Relaxed point defects in MgV2O6 (Pbcn)

Each is one defect in a periodic cell, named by the atoms that it adds and removes. Nearby atoms may have rearranged, and its site needn't be the most stable one. Unless it was free, the lattice is the bulk crystal's, which may come from another functional.

Mg in place of one V atom (Mg17O96V31, charge -2, atomic moments summing to 0.8 μB), loosely relaxed in r2SCAN:
144
Lattice="0 5.5703 -9.5997 0 5.5703 9.5997 13.5483 0 0" pbc="T T T"
O 12.372 4.879 -7.693
O 3.393 4.842 -7.634
O 8.105 4.995 -7.451
O 5.466 6.117 -6.964
O 1.002 6.187 -6.752
O 10.119 6.325 -6.744
Mg 2.373 7.464 -6.053
V 8.966 4.54 -5.983
Mg 0.023 4.565 -6.016
V 11.342 7.347 -5.976
Mg 6.739 7.35 -5.991
V 4.598 4.594 -5.917
O 7.91 3.448 -5.278
O 12.455 6.275 -5.309
O 3.35 3.513 -5.246
O 3.594 6.197 -5.152
O 12.221 3.348 -5.056
O 8.118 6.127 -5.057
O 5.554 4.946 -4.507
O 1.303 7.893 -4.423
O 10.117 4.806 -4.343
O 1.139 4.913 -4.32
O 10.223 7.589 -4.348
O 5.676 7.668 -4.295
V 4.514 6.591 -3.67
Mg 6.8 3.728 -3.558
V 2.215 3.816 -3.635
V 11.364 3.808 -3.586
Mg 0.05 6.584 -3.615
V 8.975 6.574 -3.58
O 3.332 2.017 -2.87
O 7.918 2.082 -2.87
O 3.45 4.786 -2.855
O 12.433 4.904 -2.897
O 7.912 7.661 -2.88
O 3.36 7.597 -2.802
O 12.217 2.232 -2.655
O 8.127 5.002 -2.651
O 12.217 7.799 -2.657
O 1.321 3.347 -2.183
O 5.425 6.061 -2.143
O 1.341 8.972 -2.076
O 5.682 3.405 -1.898
O 10.229 3.541 -1.936
O 1.126 6.275 -1.912
O 10.118 6.324 -1.943
O 5.647 8.999 -1.908
O 10.204 9.104 -1.944
V 4.51 10.09 -1.299
V 2.211 1.782 -1.232
Mg 6.765 1.752 -1.193
V 11.333 1.773 -1.191
V 4.623 4.539 -1.24
V 8.989 4.549 -1.171
Mg 0.039 4.582 -1.211
Mg 6.705 7.317 -1.22
V 11.354 7.339 -1.188
V 2.208 7.351 -1.193
V 8.953 10.104 -1.178
Mg 0.013 10.174 -1.173
O 12.407 0.694 -0.482
O 3.431 0.772 -0.495
O 7.924 3.459 -0.48
O 3.341 3.562 -0.51
O 12.422 6.253 -0.489
O 7.883 9.02 -0.486
O 3.421 6.336 -0.426
O 3.323 9.108 -0.421
O 8.109 0.544 -0.25
O 12.219 3.363 -0.25
O 8.098 6.131 -0.26
O 12.21 8.918 -0.263
O 1.316 2.265 0.22
O 5.46 5.012 0.249
O 5.399 10.602 0.206
O 1.317 7.813 0.262
O 10.207 2.027 0.452
O 5.708 2.113 0.481
O 10.106 4.82 0.46
O 1.134 4.923 0.453
O 10.208 7.594 0.455
O 5.638 7.671 0.487
O 10.089 10.373 0.454
O 1.111 10.498 0.515
Mg 0.002 1.045 1.183
V 4.606 1.022 1.153
V 8.982 1.009 1.219
V 2.183 3.81 1.182
Mg 6.748 3.773 1.201
V 11.361 3.815 1.218
Mg 0.033 6.564 1.196
V 4.56 6.581 1.187
V 8.958 6.589 1.209
V 2.208 9.406 1.196
Mg 6.691 9.386 1.18
V 11.329 9.357 1.207
O 3.38 2.05 1.79
O 7.916 2.092 1.925
O 3.455 4.824 1.936
O 12.419 4.91 1.917
O 7.89 7.676 1.906
O 3.338 7.606 1.953
O 12.194 2.25 2.139
O 8.099 5.006 2.144
O 12.214 7.785 2.141
O 1.294 3.402 2.59
O 5.451 6.132 2.644
O 1.321 8.897 2.648
O 5.655 3.452 2.893
O 10.211 3.547 2.864
O 1.124 6.247 2.89
O 10.102 6.326 2.857
O 5.64 9.069 2.881
O 10.207 9.095 2.864
Mg 0.021 4.582 3.611
V 4.569 4.551 3.58
V 8.966 4.553 3.616
V 2.21 7.337 3.581
V 11.342 7.337 3.606
Mg 6.729 7.385 3.591
O 7.904 3.464 4.318
O 3.437 6.323 4.334
O 12.41 6.258 4.32
O 3.352 3.595 4.359
O 12.204 3.365 4.547
O 8.099 6.139 4.536
O 5.469 5.022 5.035
O 1.326 7.809 5.038
O 10.095 4.818 5.266
O 1.09 4.938 5.307
O 10.212 7.595 5.26
O 5.649 7.65 5.295
V 2.062 3.708 5.944
Mg 6.733 3.761 6.002
V 11.345 3.806 6.026
Mg 0.025 6.585 6.003
V 4.568 6.552 5.997
V 8.978 6.571 6.001
O 12.405 4.896 6.728
O 3.47 4.799 6.763
O 8.097 4.997 6.948
O 5.466 6.111 7.444
O 1.11 6.265 7.694
O 10.115 6.324 7.655

V in place of one O atom (Mg16O95V33, charge +1), loosely relaxed in r2SCAN:
144
Lattice="0 5.5703 -9.5997 0 5.5703 9.5997 13.5483 0 0" pbc="T T T"
O 12.411 4.91 -7.666
O 3.445 4.912 -7.63
O 8.117 5.021 -7.444
O 5.642 6.173 -6.825
O 10.128 6.323 -6.719
V 8.965 4.546 -5.974
V 4.523 4.587 -5.983
Mg 13.411 4.387 -5.95
V 11.361 7.298 -5.928
Mg 6.887 7.443 -5.929
V 2.487 7.777 -5.757
O 12.501 6.19 -5.353
O 7.875 3.471 -5.287
O 3.469 6.359 -5.29
O 3.312 3.546 -5.228
O 12.159 3.255 -5.003
O 8.132 6.128 -5.031
O 5.41 5.023 -4.486
O 1.26 7.753 -4.455
O 1.13 4.909 -4.409
O 10.104 4.794 -4.335
O 10.253 7.563 -4.332
O 5.669 7.699 -4.28
V 2.181 3.83 -3.642
Mg 6.753 3.789 -3.594
Mg 13.505 6.509 -3.603
V 4.621 6.577 -3.604
V 8.984 6.577 -3.554
V 11.303 3.787 -3.54
O 3.308 2.056 -2.893
O 7.873 2.134 -2.895
O 12.404 4.879 -2.892
O 7.926 7.685 -2.882
O 3.386 4.818 -2.817
O 3.334 7.574 -2.845
O 12.185 2.206 -2.659
O 8.105 5.02 -2.648
O 12.217 7.779 -2.625
O 1.259 3.363 -2.176
O 5.451 6.122 -2.123
O 1.391 8.93 -2.044
O 5.617 3.486 -1.897
O 10.208 3.534 -1.936
O 1.087 6.223 -1.914
O 10.106 6.319 -1.925
O 5.696 9.028 -1.904
O 10.213 9.115 -1.937
V 2.113 1.819 -1.363
V 2.128 7.378 -1.306
V 4.517 10.103 -1.35
Mg 6.805 1.797 -1.193
V 11.289 1.753 -1.218
V 4.534 4.556 -1.21
V 8.974 4.574 -1.174
Mg 13.501 4.558 -1.181
V 11.356 7.331 -1.163
Mg 6.787 7.381 -1.203
V 8.979 10.129 -1.175
Mg 13.545 10.116 -1.201
O 12.318 0.579 -0.591
O 3.446 0.695 -0.598
O 7.913 3.474 -0.494
O 12.415 6.228 -0.469
O 7.917 9.038 -0.477
O 3.283 3.498 -0.436
O 3.438 6.34 -0.444
O 3.395 9.156 -0.421
O 8.119 0.566 -0.23
O 12.234 3.273 -0.219
O 8.091 6.128 -0.242
O 12.219 8.89 -0.22
O 1.321 7.799 0.25
O 5.391 5.011 0.275
O 5.5 10.642 0.283
O 1.295 2.087 0.378
O 10.116 4.809 0.444
O 10.233 2.014 0.468
O 5.755 2.165 0.504
O 1.098 4.828 0.515
O 10.206 7.595 0.479
O 5.637 7.706 0.469
O 10.116 10.37 0.467
O 1.043 10.57 0.594
V 2.443 0.59 0.875
Mg 13.199 1.078 1.049
V 4.515 6.626 1.062
V 4.943 0.895 1.247
V 8.986 1.018 1.236
V 2.227 3.768 1.153
Mg 6.805 3.811 1.181
V 11.331 3.806 1.225
V 8.952 6.607 1.234
Mg 13.535 6.561 1.22
V 2.217 9.182 1.219
Mg 6.779 9.359 1.203
V 11.336 9.367 1.24
O 3.352 1.885 1.888
O 7.958 2.135 1.935
O 12.414 4.893 1.907
O 3.31 7.627 1.941
O 7.875 7.7 1.914
O 3.4 4.743 1.968
O 8.101 5.032 2.148
O 12.192 2.269 2.2
O 12.216 7.806 2.188
O 5.42 6.169 2.613
O 1.345 3.154 2.702
O 1.309 8.964 2.697
O 10.2 3.563 2.847
O 5.729 3.496 2.891
O 1.127 6.231 2.894
O 10.078 6.322 2.858
O 5.605 9.09 2.89
O 10.2 9.111 2.863
V 4.766 4.707 3.523
Mg 13.541 4.497 3.571
V 8.991 4.573 3.613
V 2.193 7.313 3.618
V 11.328 7.301 3.642
Mg 6.74 7.399 3.598
O 3.42 3.641 4.343
O 12.392 6.185 4.291
O 3.435 6.334 4.347
O 7.934 3.49 4.351
O 8.068 6.143 4.542
O 12.208 3.304 4.561
O 5.519 5.055 5.048
O 1.292 7.794 5.052
O 1.099 4.835 5.261
O 10.108 4.813 5.252
O 10.179 7.573 5.255
O 5.623 7.687 5.286
V 2.169 3.708 5.888
Mg 6.796 3.798 6.027
V 11.323 3.792 6.02
Mg 13.507 6.529 5.963
V 4.575 6.595 6.025
V 8.919 6.593 6.007
O 3.53 4.817 6.749
O 12.412 4.862 6.698
O 8.1 5.024 6.958
O 5.48 6.166 7.465
O 1.044 6.247 7.644
O 10.05 6.335 7.647

V in place of one O atom (Mg16O95V33, charge +3, atomic moments summing to 1.9 μB), loosely relaxed in r2SCAN:
144
Lattice="0 5.5703 -9.5997 0 5.5703 9.5997 13.5483 0 0" pbc="T T T"
O 12.417 4.929 -7.688
O 3.376 4.926 -7.628
O 8.121 5.029 -7.438
O 5.649 6.171 -6.838
O 10.135 6.332 -6.722
Mg 13.363 4.409 -5.962
V 8.973 4.546 -5.967
V 4.538 4.582 -5.966
V 11.355 7.312 -5.925
Mg 6.916 7.428 -5.923
V 2.524 7.731 -5.817
O 12.518 6.217 -5.362
O 7.875 3.466 -5.301
O 3.493 6.328 -5.289
O 3.313 3.528 -5.249
O 12.161 3.252 -4.996
O 8.138 6.119 -5.023
O 1.15 4.946 -4.456
O 5.415 4.987 -4.492
O 1.354 7.826 -4.437
O 10.106 4.801 -4.339
O 10.254 7.577 -4.331
O 5.668 7.67 -4.273
V 2.19 3.87 -3.693
Mg 6.803 3.788 -3.59
V 4.607 6.577 -3.586
Mg 13.513 6.566 -3.629
V 11.311 3.808 -3.532
V 8.995 6.58 -3.549
O 3.315 2.081 -2.917
O 7.871 2.134 -2.906
O 12.421 4.909 -2.918
O 7.922 7.681 -2.882
O 3.389 4.828 -2.844
O 3.35 7.59 -2.812
O 12.179 2.235 -2.65
O 8.111 5.026 -2.639
O 12.23 7.8 -2.622
O 1.249 3.405 -2.209
O 5.442 6.106 -2.112
O 1.364 8.95 -2.059
O 5.609 3.47 -1.904
O 10.219 3.546 -1.935
O 1.113 6.233 -1.934
O 10.115 6.328 -1.93
O 5.67 9.009 -1.904
O 10.209 9.121 -1.94
V 2.099 1.904 -1.466
V 2.166 7.333 -1.278
V 4.534 10.08 -1.32
Mg 6.84 1.78 -1.212
V 11.267 1.766 -1.216
V 4.547 4.544 -1.208
V 8.974 4.575 -1.162
Mg 13.461 4.573 -1.19
Mg 6.82 7.347 -1.195
V 11.36 7.339 -1.166
V 8.973 10.124 -1.174
Mg 13.499 10.139 -1.184
O 12.31 0.59 -0.61
O 3.43 0.708 -0.576
O 7.915 3.462 -0.503
O 12.422 6.231 -0.479
O 7.9 9.028 -0.491
O 3.271 3.49 -0.445
O 3.431 6.307 -0.435
O 3.378 9.142 -0.421
O 8.115 0.554 -0.222
O 12.247 3.27 -0.206
O 8.097 6.111 -0.234
O 12.218 8.889 -0.217
O 1.316 7.758 0.244
O 5.39 4.988 0.281
O 5.48 10.627 0.276
O 1.321 2.034 0.387
O 10.12 4.812 0.448
O 10.23 2.018 0.465
O 5.775 2.157 0.493
O 1.1 4.814 0.506
O 10.207 7.596 0.474
O 5.621 7.682 0.481
O 10.112 10.369 0.463
O 1.08 10.544 0.578
V 2.466 0.59 0.841
Mg 13.156 1.101 1.032
V 4.518 6.6 1.086
V 4.962 0.919 1.249
V 8.988 1.019 1.241
V 2.229 3.772 1.152
Mg 6.837 3.808 1.189
V 11.335 3.813 1.23
V 8.968 6.608 1.239
Mg 13.493 6.551 1.228
V 2.175 9.12 1.25
Mg 6.816 9.359 1.204
V 11.333 9.376 1.241
O 3.384 1.882 1.876
O 7.954 2.137 1.934
O 12.422 4.9 1.91
O 7.875 7.7 1.901
O 3.391 4.744 1.977
O 3.31 7.605 1.955
O 12.194 2.29 2.209
O 8.098 5.034 2.154
O 12.215 7.818 2.19
O 5.416 6.136 2.636
O 1.356 3.145 2.68
O 1.265 8.933 2.693
O 5.688 3.486 2.904
O 10.202 3.564 2.852
O 1.134 6.218 2.902
O 10.077 6.324 2.854
O 5.59 9.098 2.868
O 10.208 9.117 2.861
V 4.734 4.686 3.55
Mg 13.526 4.49 3.577
V 8.991 4.569 3.614
V 2.191 7.289 3.636
V 11.325 7.306 3.643
Mg 6.78 7.39 3.585
O 7.925 3.484 4.343
O 12.396 6.187 4.282
O 3.391 3.594 4.418
O 3.433 6.302 4.37
O 8.059 6.129 4.545
O 12.217 3.311 4.572
O 5.493 5.017 5.068
O 1.297 7.799 5.054
O 10.175 7.573 5.247
O 10.102 4.82 5.254
O 1.114 4.884 5.302
O 5.63 7.669 5.275
V 2.141 3.779 5.995
Mg 6.832 3.781 6.026
V 11.319 3.806 6.025
V 4.583 6.598 6.009
V 8.925 6.591 5.999
Mg 13.445 6.573 5.965
O 12.414 4.881 6.694
O 3.474 4.817 6.78
O 8.087 5.029 6.967
O 5.446 6.153 7.47
O 1.051 6.283 7.632
O 10.044 6.341 7.642

V in place of one O atom (Mg16O95V33, charge +5, atomic moments summing to 1.9 μB), loosely relaxed in r2SCAN:
144
Lattice="0 5.5703 -9.5997 0 5.5703 9.5997 13.5483 0 0" pbc="T T T"
O 3.385 4.916 -7.694
O 12.442 4.987 -7.723
O 8.121 5.056 -7.419
O 5.619 6.194 -6.865
O 10.129 6.351 -6.715
Mg 13.33 4.421 -5.984
V 4.535 4.584 -5.958
V 8.983 4.556 -5.954
V 11.344 7.308 -5.892
Mg 6.939 7.421 -5.932
V 2.528 7.757 -5.798
O 3.307 3.525 -5.265
O 7.879 3.467 -5.302
O 12.498 6.196 -5.34
O 3.484 6.334 -5.325
O 12.173 3.251 -4.979
O 8.132 6.115 -5.008
O 1.356 7.724 -4.566
O 5.409 4.999 -4.495
O 1.144 4.92 -4.444
O 10.106 4.803 -4.331
O 10.245 7.581 -4.318
O 5.653 7.665 -4.282
V 2.176 3.848 -3.694
Mg 6.832 3.803 -3.593
V 4.614 6.571 -3.586
Mg 13.464 6.554 -3.606
V 11.312 3.809 -3.529
V 8.992 6.588 -3.537
O 3.318 2.066 -2.898
O 7.876 2.145 -2.916
O 12.42 4.907 -2.9
O 7.913 7.695 -2.886
O 3.391 4.813 -2.839
O 3.307 7.607 -2.84
O 12.186 2.247 -2.638
O 8.104 5.038 -2.624
O 12.228 7.814 -2.602
O 1.261 3.373 -2.188
O 5.426 6.123 -2.111
O 1.319 8.912 -2.09
O 5.612 3.47 -1.907
O 10.223 3.546 -1.924
O 1.118 6.208 -1.935
O 10.109 6.331 -1.925
O 5.663 9.007 -1.91
O 10.212 9.132 -1.933
V 2.1 1.883 -1.456
V 2.185 7.289 -1.293
V 4.591 10.091 -1.266
Mg 6.868 1.77 -1.223
V 11.262 1.76 -1.221
V 4.533 4.526 -1.232
Mg 13.428 4.533 -1.174
V 8.975 4.566 -1.16
Mg 6.859 7.334 -1.199
V 11.355 7.329 -1.152
V 8.973 10.124 -1.168
Mg 13.441 10.104 -1.207
O 12.313 0.571 -0.639
O 3.437 0.716 -0.515
O 7.911 3.448 -0.509
O 12.422 6.213 -0.482
O 7.898 9.021 -0.495
O 3.285 3.474 -0.429
O 3.418 6.31 -0.442
O 3.382 9.15 -0.448
O 8.109 0.548 -0.207
O 12.266 3.218 -0.153
O 8.096 6.095 -0.217
O 12.217 8.873 -0.198
O 1.323 7.755 0.235
O 5.383 5.006 0.27
O 5.509 10.621 0.279
O 1.296 2.026 0.355
O 10.123 4.802 0.449
O 10.241 2 0.476
O 5.742 2.163 0.492
O 1.112 4.81 0.51
O 10.204 7.589 0.473
O 5.626 7.69 0.463
O 10.112 10.369 0.465
O 1.1 10.49 0.518
V 2.367 0.554 0.843
Mg 13.048 1.23 0.996
V 2.241 3.782 1.146
V 4.569 6.586 1.072
V 4.944 0.923 1.225
V 8.982 1.031 1.25
Mg 6.866 3.832 1.175
V 8.972 6.615 1.245
Mg 13.46 6.576 1.227
V 2.196 9.057 1.241
Mg 6.87 9.372 1.216
V 11.323 3.827 1.263
V 11.346 9.408 1.25
O 3.31 1.826 1.903
O 7.937 2.158 1.923
O 12.421 4.925 1.908
O 3.314 7.609 1.929
O 7.877 7.715 1.903
O 3.398 4.752 1.989
O 8.097 5.052 2.17
O 12.226 7.857 2.208
O 12.201 2.34 2.277
O 5.443 6.159 2.63
O 1.387 3.152 2.675
O 1.274 8.956 2.668
O 5.678 3.51 2.889
O 10.196 3.58 2.856
O 1.142 6.23 2.891
O 10.086 6.34 2.853
O 5.585 9.123 2.86
O 10.223 9.148 2.863
V 4.743 4.721 3.52
Mg 13.495 4.477 3.58
V 8.982 4.576 3.628
V 2.202 7.28 3.629
Mg 6.823 7.4 3.596
V 11.33 7.308 3.65
O 7.914 3.481 4.339
O 12.409 6.183 4.272
O 3.408 3.522 4.413
O 3.444 6.282 4.356
O 12.221 3.297 4.604
O 8.06 6.124 4.554
O 5.471 5.012 5.062
O 1.311 7.79 5.052
O 10.183 7.573 5.247
O 1.158 4.821 5.28
O 10.099 4.821 5.26
O 5.629 7.68 5.271
Mg 6.854 3.795 6.024
V 11.317 3.816 6.038
V 4.591 6.608 5.999
V 8.934 6.597 6.004
Mg 13.432 6.583 5.962
V 2.203 3.819 6.086
O 12.423 4.901 6.674
O 3.459 4.842 6.784
O 8.083 5.045 6.979
O 5.44 6.148 7.47
O 1.081 6.256 7.619
O 10.037 6.346 7.642

V in place of one O atom (Mg16O95V33, charge +7), loosely relaxed in r2SCAN:
144
Lattice="0 5.5703 -9.5997 0 5.5703 9.5997 13.5483 0 0" pbc="T T T"
O 12.452 5.029 -7.762
O 3.295 4.955 -7.695
O 8.121 5.075 -7.405
O 5.588 6.201 -6.872
O 10.129 6.36 -6.716
Mg 13.284 4.431 -6.029
V 4.546 4.625 -5.971
V 8.988 4.558 -5.948
V 11.338 7.31 -5.878
Mg 6.973 7.396 -5.946
V 2.526 7.765 -5.792
O 3.298 3.529 -5.268
O 7.876 3.461 -5.314
O 12.488 6.192 -5.339
O 3.494 6.338 -5.3
O 12.182 3.258 -4.969
O 8.129 6.101 -4.995
O 1.357 7.734 -4.559
O 1.142 4.951 -4.481
O 5.414 4.974 -4.497
O 10.104 4.807 -4.326
O 10.241 7.587 -4.314
O 5.664 7.655 -4.283
V 2.181 3.872 -3.796
Mg 6.885 3.807 -3.598
V 4.626 6.561 -3.616
Mg 13.425 6.581 -3.607
V 11.319 3.824 -3.524
V 9.001 6.588 -3.531
O 7.879 2.149 -2.919
O 3.367 4.782 -2.852
O 12.427 4.923 -2.898
O 7.915 7.698 -2.89
O 3.32 2.013 -2.843
O 3.317 7.598 -2.835
O 12.191 2.268 -2.631
O 8.103 5.05 -2.61
O 12.224 7.834 -2.586
O 1.23 3.379 -2.182
O 5.399 6.099 -2.114
O 1.32 8.905 -2.078
O 5.598 3.449 -1.932
O 10.233 3.55 -1.919
O 1.132 6.208 -1.949
O 10.11 6.333 -1.922
O 5.651 9 -1.901
O 10.209 9.136 -1.931
V 2.109 1.997 -1.574
V 2.232 7.279 -1.359
V 4.52 4.5 -1.279
Mg 6.915 1.755 -1.217
V 11.261 1.762 -1.223
V 8.984 4.566 -1.156
Mg 13.375 4.551 -1.152
Mg 6.895 7.313 -1.212
V 4.573 10.061 -1.247
V 8.969 10.123 -1.162
Mg 13.42 10.095 -1.212
V 11.347 7.335 -1.144
O 12.327 0.575 -0.661
O 3.41 0.696 -0.484
O 7.916 3.439 -0.521
O 3.275 3.452 -0.451
O 12.422 6.223 -0.475
O 7.889 9.014 -0.505
O 3.376 6.315 -0.417
O 3.372 9.097 -0.417
O 8.11 0.533 -0.193
O 8.097 6.082 -0.204
O 12.216 8.874 -0.191
O 12.285 3.197 -0.121
O 5.388 4.989 0.248
O 1.288 7.76 0.259
O 5.475 10.616 0.289
O 1.329 1.979 0.374
O 10.128 4.802 0.45
O 10.254 1.995 0.48
O 5.739 2.166 0.482
O 1.125 4.781 0.512
O 5.635 7.649 0.456
O 10.202 7.597 0.472
O 10.107 10.373 0.462
O 1.161 10.465 0.486
V 2.333 0.529 0.825
Mg 12.982 1.306 0.973
V 4.643 6.493 1.046
V 4.912 0.946 1.211
V 2.253 3.77 1.162
Mg 6.919 3.824 1.171
V 2.222 8.865 1.245
Mg 6.904 9.402 1.208
V 11.352 9.432 1.248
V 8.993 1.033 1.257
V 11.314 3.838 1.281
V 8.974 6.629 1.25
Mg 13.4 6.586 1.252
O 3.302 1.837 1.917
O 7.94 2.164 1.914
O 12.419 4.939 1.913
O 3.321 7.63 1.944
O 7.871 7.734 1.89
O 3.414 4.765 1.99
O 8.09 5.072 2.182
O 12.233 7.901 2.226
O 12.207 2.375 2.315
O 5.444 6.17 2.635
O 1.268 8.944 2.64
O 1.391 3.167 2.68
O 5.557 9.151 2.835
O 5.674 3.521 2.883
O 10.191 3.591 2.856
O 1.155 6.24 2.901
O 10.088 6.358 2.85
O 10.232 9.169 2.863
V 4.727 4.707 3.514
Mg 13.457 4.467 3.589
V 8.977 4.578 3.638
Mg 6.871 7.392 3.59
V 2.209 7.272 3.658
V 11.323 7.32 3.659
O 7.907 3.473 4.329
O 12.409 6.19 4.264
O 3.409 3.531 4.421
O 3.443 6.273 4.375
O 12.219 3.289 4.63
O 8.063 6.116 4.564
O 5.477 5 5.07
O 1.31 7.81 5.075
O 10.186 7.58 5.244
O 1.155 4.838 5.298
O 10.094 4.826 5.262
O 5.629 7.647 5.275
Mg 6.893 3.787 6.03
V 4.657 6.522 5.989
V 8.944 6.6 6.009
Mg 13.394 6.591 5.964
V 2.188 3.82 6.089
V 11.309 3.828 6.052
O 12.425 4.915 6.673
O 3.46 4.824 6.804
O 8.075 5.06 6.99
O 5.444 6.141 7.489
O 1.117 6.301 7.628
O 10.04 6.348 7.638

V in place of one O atom (Mg16O95V33, charge +2, atomic moments summing to 4.7 μB), loosely relaxed in r2SCAN:
144
Lattice="0 5.5703 -9.5997 0 5.5703 9.5997 13.5483 0 0" pbc="T T T"
O 12.379 4.894 -7.674
O 3.377 4.939 -7.629
O 8.112 5.028 -7.453
O 5.648 6.19 -6.85
O 10.126 6.326 -6.728
Mg 13.408 4.353 -5.995
V 4.521 4.595 -5.965
V 8.965 4.553 -5.98
V 11.356 7.299 -5.933
Mg 6.893 7.461 -5.929
V 2.538 7.777 -5.795
O 12.512 6.196 -5.376
O 7.866 3.484 -5.296
O 3.492 6.354 -5.298
O 3.329 3.552 -5.229
O 12.154 3.257 -5.011
O 8.126 6.135 -5.034
O 1.137 4.929 -4.459
O 5.414 5.016 -4.498
O 1.335 7.799 -4.466
O 10.098 4.802 -4.347
O 10.255 7.567 -4.338
O 5.671 7.689 -4.274
V 2.183 3.858 -3.693
Mg 6.778 3.8 -3.591
Mg 13.513 6.542 -3.644
V 4.61 6.592 -3.592
V 8.986 6.579 -3.558
V 11.302 3.8 -3.547
O 3.314 2.091 -2.902
O 7.874 2.142 -2.906
O 3.378 4.829 -2.858
O 12.409 4.895 -2.918
O 7.925 7.686 -2.882
O 3.332 7.591 -2.839
O 12.181 2.223 -2.659
O 8.108 5.028 -2.648
O 12.226 7.78 -2.631
O 1.243 3.398 -2.197
O 5.449 6.118 -2.126
O 1.377 8.938 -2.041
O 5.6 3.486 -1.913
O 10.212 3.541 -1.943
O 1.083 6.226 -1.945
O 10.109 6.322 -1.932
O 5.682 9.025 -1.912
O 10.211 9.115 -1.947
V 2.102 1.907 -1.463
V 2.129 7.334 -1.281
V 4.529 10.092 -1.332
Mg 6.821 1.8 -1.223
V 11.283 1.763 -1.219
V 4.535 4.563 -1.209
V 8.975 4.577 -1.171
Mg 13.474 4.579 -1.193
V 11.361 7.332 -1.171
Mg 6.807 7.365 -1.196
V 8.981 10.13 -1.181
Mg 13.539 10.137 -1.16
O 12.322 0.591 -0.596
O 3.435 0.711 -0.537
O 7.909 3.476 -0.501
O 12.416 6.228 -0.472
O 3.415 6.316 -0.518
O 7.911 9.041 -0.492
O 3.267 3.493 -0.436
O 3.407 9.14 -0.413
O 8.112 0.57 -0.237
O 12.237 3.281 -0.226
O 8.101 6.122 -0.239
O 12.215 8.89 -0.229
O 1.296 7.753 0.245
O 5.402 4.983 0.259
O 5.492 10.641 0.291
O 1.302 2.054 0.389
O 10.117 4.807 0.444
O 10.231 2.017 0.461
O 5.775 2.165 0.491
O 1.101 4.824 0.506
O 10.21 7.594 0.473
O 5.671 7.693 0.47
O 10.105 10.37 0.455
O 1.064 10.586 0.684
V 2.425 0.624 0.859
V 4.537 6.6 1.03
Mg 13.17 1.041 1.066
V 4.966 0.919 1.238
V 8.979 1.02 1.23
V 2.244 3.791 1.153
Mg 6.82 3.819 1.198
V 11.333 3.799 1.219
Mg 13.506 6.539 1.241
V 8.964 6.602 1.238
Mg 6.798 9.337 1.199
V 11.313 9.35 1.228
V 2.282 9.052 1.264
O 3.369 1.887 1.892
O 7.953 2.139 1.93
O 12.415 4.881 1.912
O 7.888 7.698 1.914
O 3.405 4.763 1.962
O 3.261 7.589 2.007
O 8.109 5.032 2.15
O 12.194 2.269 2.194
O 12.205 7.8 2.188
O 1.37 3.153 2.685
O 5.452 6.158 2.693
O 1.285 8.837 2.742
O 10.205 3.554 2.849
O 5.703 3.506 2.909
O 1.101 6.15 2.923
O 10.078 6.314 2.858
O 5.583 9.112 2.874
O 10.186 9.106 2.858
V 4.788 4.772 3.541
Mg 13.532 4.479 3.583
V 9.004 4.57 3.611
V 2.151 7.267 3.609
V 11.324 7.3 3.648
Mg 6.774 7.41 3.6
O 7.938 3.493 4.347
O 12.385 6.183 4.299
O 3.41 3.609 4.414
O 3.433 6.3 4.402
O 8.07 6.14 4.543
O 12.217 3.296 4.566
O 5.512 5.031 5.097
O 1.303 7.784 5.077
O 10.115 4.816 5.252
O 1.103 4.856 5.309
O 10.177 7.581 5.251
O 5.63 7.694 5.284
V 2.165 3.759 5.971
Mg 6.823 3.789 6.027
V 11.327 3.796 6.026
Mg 13.472 6.549 5.972
V 4.576 6.607 5.994
V 8.922 6.595 6.002
O 12.422 4.862 6.706
O 3.469 4.822 6.797
O 8.098 5.034 6.956
O 5.439 6.167 7.474
O 1.057 6.269 7.65
O 10.052 6.339 7.642
